Relaxed crystal structures

CsS3I (R3m), relaxed in r2SCAN:
{"group": "R3m", "cell": {"a": 7.434, "c": 10.513}, "sites": [["Cs", "3a", 0, 0, 0], ["I", "3a", 0, 0, 0.4456], ["S", "9b", 0.1667, 0.8333, 0.3623]]}
